Relaxed structures from a DFT study of TiCl4 adsorbed on GaAs(100)-(2×2), ending in As dimers with one H each

They can include metastable forms and reference structures, such as a clean host or a free molecule. Learned potentials proposed many of the starting structures, and made any amorphous part.

A slab (As40Cl4Ga32H8Ti), relaxed in r2SCAN+rVV10 with the first 36 atoms held:
85
Lattice="11.2952 0 0 0 11.2952 0 0 0 35" pbc="T T F"
H 3.93 3.989 5
H 10.189 4.482 5
H 9.578 9.637 5
H 4.541 10.13 5
As 6.582 0.918 6.049
As 1.889 1.906 6.049
As 0.935 6.565 6.049
As 7.537 7.554 6.049
As 3.645 3.647 6.444
As 10.473 4.824 6.444
As 9.293 9.295 6.444
As 4.826 10.472 6.444
Ga 2.819 0.202 7.573
Ga 5.653 2.621 7.573
Ga 0.199 2.83 7.589
Ga 2.625 5.642 7.589
Ga 8.466 5.85 7.573
Ga 0.005 8.269 7.573
Ga 5.846 8.477 7.589
Ga 8.273 11.289 7.589
As 9.883 1.412 8.899
As 7.059 4.236 8.864
As 4.236 7.059 8.899
As 1.412 9.883 8.864
As 4.236 1.412 9.125
As 9.883 7.059 9.125
As 1.412 4.236 9.158
As 7.059 9.883 9.158
Ga 0 0 10.434
Ga 5.648 0 10.434
Ga 2.824 2.824 10.434
Ga 8.471 2.824 10.434
Ga 0 5.648 10.434
Ga 5.648 5.648 10.434
Ga 2.824 8.471 10.434
Ga 8.471 8.471 10.434
As 7.017 1.466 11.848
As 4.288 4.194 11.843
As 9.832 4.276 11.84
As 1.376 7.106 11.845
As 9.932 9.843 11.838
As 4.184 9.925 11.841
As 1.452 1.363 11.857
As 7.099 7.009 11.855
Ga 8.495 0.015 13.109
Ga 11.27 2.819 13.124
Ga 2.838 5.645 13.117
Ga 5.625 8.466 13.117
Ga 5.654 2.848 13.403
Ga 8.468 5.622 13.399
Ga 0.009 8.491 13.382
Ga 2.824 11.27 13.404
As 1.4 4.242 14.449
As 7.055 9.899 14.431
As 9.872 1.417 14.491
As 4.221 7.065 14.484
As 9.911 7.043 14.845
As 4.241 1.416 14.869
As 7.076 4.222 14.917
As 1.405 9.876 14.897
Ga 8.355 8.574 16.003
Ga 11.28 0.246 16.091
Ga 8.514 2.581 16.15
Ga 2.584 2.857 16.062
Ga 0.227 5.597 16.11
Ga 5.557 5.806 16.074
Ga 2.811 8.209 16.11
Ga 5.894 11.273 16.078
As 4.763 9.334 17.217
As 9.311 10.49 17.239
As 10.499 3.618 17.263
As 3.611 4.814 17.25
As 6.566 7.651 17.398
As 0.954 1.891 17.624
As 7.545 0.895 17.66
As 1.879 6.551 17.664
Cl 9.177 6.654 18.628
H 10.204 3.936 18.705
H 3.96 4.465 18.673
H 4.541 9.605 18.684
H 9.603 10.068 18.658
Cl 6.949 4.239 19.393
Ti 7.119 6.429 19.68
Cl 4.951 6.914 20.071
Cl 7.883 7.053 21.641

A slab (As40Cl4Ga32H8Ti), relaxed in r2SCAN+rVV10 with the first 36 atoms held:
85
Lattice="11.2952 0 0 0 11.2952 0 0 0 35" pbc="T T F"
H 3.93 3.989 5
H 10.189 4.482 5
H 9.578 9.637 5
H 4.541 10.13 5
As 6.582 0.918 6.049
As 1.889 1.906 6.049
As 0.935 6.565 6.049
As 7.537 7.554 6.049
As 3.645 3.647 6.444
As 10.473 4.824 6.444
As 9.293 9.295 6.444
As 4.826 10.472 6.444
Ga 2.819 0.202 7.573
Ga 5.653 2.621 7.573
Ga 0.199 2.83 7.589
Ga 2.625 5.642 7.589
Ga 8.466 5.85 7.573
Ga 0.005 8.269 7.573
Ga 5.846 8.477 7.589
Ga 8.273 11.289 7.589
As 9.883 1.412 8.899
As 7.059 4.236 8.864
As 4.236 7.059 8.899
As 1.412 9.883 8.864
As 4.236 1.412 9.125
As 9.883 7.059 9.125
As 1.412 4.236 9.158
As 7.059 9.883 9.158
Ga 0 0 10.434
Ga 5.648 0 10.434
Ga 2.824 2.824 10.434
Ga 8.471 2.824 10.434
Ga 0 5.648 10.434
Ga 5.648 5.648 10.434
Ga 2.824 8.471 10.434
Ga 8.471 8.471 10.434
As 7.019 1.461 11.847
As 4.287 4.192 11.843
As 9.833 4.278 11.839
As 1.371 7.109 11.847
As 9.936 9.841 11.842
As 4.183 9.928 11.841
As 1.453 1.363 11.857
As 7.1 7.011 11.853
Ga 8.496 0.012 13.112
Ga 11.272 2.822 13.12
Ga 2.837 5.649 13.112
Ga 5.625 8.469 13.114
Ga 5.651 2.838 13.397
Ga 8.468 5.623 13.396
Ga 0.013 8.496 13.398
Ga 2.822 11.27 13.409
As 1.403 4.243 14.449
As 7.055 9.895 14.435
As 9.876 1.42 14.486
As 4.222 7.065 14.472
As 4.237 1.409 14.88
As 7.068 4.217 14.893
As 9.901 7.051 14.854
As 1.415 9.882 14.918
Ga 8.306 8.548 16.025
Ga 11.265 0.248 16.099
Ga 8.506 2.591 16.127
Ga 2.576 2.856 16.069
Ga 0.23 5.609 16.097
Ga 5.572 5.813 16.052
Ga 2.85 8.218 16.118
Ga 5.899 11.265 16.087
As 3.615 4.823 17.233
As 4.844 9.282 17.247
As 9.288 10.495 17.233
As 10.482 3.643 17.25
As 6.594 7.537 17.455
As 0.931 1.909 17.632
As 7.543 0.92 17.652
As 1.885 6.558 17.652
H 10.176 3.979 18.69
H 3.956 4.486 18.663
H 4.597 9.562 18.711
H 9.597 10.127 18.662
Cl 6.975 4.537 19.009
Cl 9.574 7.136 18.995
Ti 7.661 6.454 19.911
Cl 6.231 7.866 20.822
Cl 8.509 5.621 21.767

A slab (As40Cl4Ga32H8Ti), relaxed in r2SCAN+rVV10 with the first 36 atoms held:
85
Lattice="11.2952 0 0 0 11.2952 0 0 0 35" pbc="T T F"
H 3.93 3.989 5
H 10.189 4.482 5
H 9.578 9.637 5
H 4.541 10.13 5
As 6.582 0.918 6.049
As 1.889 1.906 6.049
As 0.935 6.565 6.049
As 7.537 7.554 6.049
As 3.645 3.647 6.444
As 10.473 4.824 6.444
As 9.293 9.295 6.444
As 4.826 10.472 6.444
Ga 2.819 0.202 7.573
Ga 5.653 2.621 7.573
Ga 0.199 2.83 7.589
Ga 2.625 5.642 7.589
Ga 8.466 5.85 7.573
Ga 0.005 8.269 7.573
Ga 5.846 8.477 7.589
Ga 8.273 11.289 7.589
As 9.883 1.412 8.899
As 7.059 4.236 8.864
As 4.236 7.059 8.899
As 1.412 9.883 8.864
As 4.236 1.412 9.125
As 9.883 7.059 9.125
As 1.412 4.236 9.158
As 7.059 9.883 9.158
Ga 0 0 10.434
Ga 5.648 0 10.434
Ga 2.824 2.824 10.434
Ga 8.471 2.824 10.434
Ga 0 5.648 10.434
Ga 5.648 5.648 10.434
Ga 2.824 8.471 10.434
Ga 8.471 8.471 10.434
As 1.452 1.364 11.847
As 4.289 4.191 11.841
As 9.83 4.279 11.842
As 7.099 7.01 11.847
As 9.934 9.841 11.838
As 4.184 9.928 11.842
As 7.019 1.461 11.857
As 1.372 7.108 11.853
Ga 8.495 0.002 13.12
Ga 11.27 2.813 13.112
Ga 2.846 5.65 13.114
Ga 5.633 8.471 13.112
Ga 5.65 2.849 13.408
Ga 8.457 5.623 13.398
Ga 0.002 8.496 13.396
Ga 2.82 11.282 13.397
As 1.415 4.224 14.435
As 7.067 9.877 14.448
As 9.889 1.405 14.486
As 4.247 7.055 14.473
As 4.233 1.416 14.878
As 7.055 4.239 14.917
As 9.865 7.068 14.855
As 1.403 9.902 14.893
Ga 0.165 5.57 16.025
Ga 11.26 0.234 16.127
Ga 8.499 2.577 16.099
Ga 2.573 2.855 16.086
Ga 5.619 5.9 16.118
Ga 2.898 8.306 16.055
Ga 8.239 8.51 16.096
Ga 5.894 11.265 16.067
As 10.477 3.623 17.235
As 3.627 4.836 17.247
As 4.854 9.3 17.233
As 9.281 10.478 17.248
As 1.876 6.58 17.456
As 7.538 0.917 17.631
As 0.929 1.905 17.649
As 6.581 7.563 17.65
H 10.169 3.988 18.665
H 3.873 4.559 18.712
H 4.515 9.638 18.663
H 9.586 10.145 18.688
Cl 10.177 6.976 18.972
Cl 1.506 9.557 19.017
Ti 0.788 7.646 19.911
Cl 2.18 6.207 20.837
Cl 11.214 8.497 21.749

A slab (As40Cl4Ga32H8Ti), relaxed in r2SCAN+rVV10 with the first 36 atoms held:
85
Lattice="11.2952 0 0 0 11.2952 0 0 0 35" pbc="T T F"
H 3.93 3.989 5
H 10.189 4.482 5
H 9.578 9.637 5
H 4.541 10.13 5
As 6.582 0.918 6.049
As 1.889 1.906 6.049
As 0.935 6.565 6.049
As 7.537 7.554 6.049
As 3.645 3.647 6.444
As 10.473 4.824 6.444
As 9.293 9.295 6.444
As 4.826 10.472 6.444
Ga 2.819 0.202 7.573
Ga 5.653 2.621 7.573
Ga 0.199 2.83 7.589
Ga 2.625 5.642 7.589
Ga 8.466 5.85 7.573
Ga 0.005 8.269 7.573
Ga 5.846 8.477 7.589
Ga 8.273 11.289 7.589
As 9.883 1.412 8.899
As 7.059 4.236 8.864
As 4.236 7.059 8.899
As 1.412 9.883 8.864
As 4.236 1.412 9.125
As 9.883 7.059 9.125
As 1.412 4.236 9.158
As 7.059 9.883 9.158
Ga 0 0 10.434
Ga 5.648 0 10.434
Ga 2.824 2.824 10.434
Ga 8.471 2.824 10.434
Ga 0 5.648 10.434
Ga 5.648 5.648 10.434
Ga 2.824 8.471 10.434
Ga 8.471 8.471 10.434
As 1.454 1.359 11.848
As 4.285 4.196 11.841
As 9.833 4.279 11.838
As 9.937 9.838 11.84
As 4.184 9.925 11.841
As 7.018 1.461 11.855
As 7.098 7.012 11.85
As 1.371 7.11 11.856
Ga 8.495 0 13.114
Ga 11.273 2.815 13.108
Ga 2.844 5.653 13.12
Ga 5.627 8.47 13.117
Ga 5.648 2.852 13.401
Ga 8.469 5.629 13.393
Ga 0.003 8.493 13.406
Ga 2.818 11.27 13.399
As 1.416 4.222 14.438
As 7.071 9.874 14.444
As 9.885 1.41 14.476
As 4.237 7.064 14.488
As 4.231 1.408 14.862
As 7.064 4.245 14.896
As 9.872 7.066 14.87
As 1.401 9.893 14.914
Ga 0.177 5.564 16.042
Ga 11.252 0.249 16.119
Ga 8.493 2.586 16.085
Ga 2.58 2.841 16.075
Ga 5.642 5.902 16.102
Ga 2.895 8.296 16.1
Ga 8.24 8.517 16.105
Ga 5.893 11.269 16.051
As 10.463 3.628 17.233
As 3.693 4.788 17.208
As 4.859 9.313 17.238
As 9.267 10.505 17.244
As 1.927 6.5 17.486
As 7.521 0.937 17.616
As 0.924 1.915 17.646
As 6.58 7.564 17.656
H 10.143 4.003 18.658
H 3.957 4.494 18.664
H 4.535 9.678 18.664
H 9.565 10.193 18.688
Cl 10.552 7.505 18.865
Ti 1.003 6.816 20.126
Cl 1.395 4.652 20.299
Cl 2.777 8.099 20.394
Cl 11.288 7.157 22.059
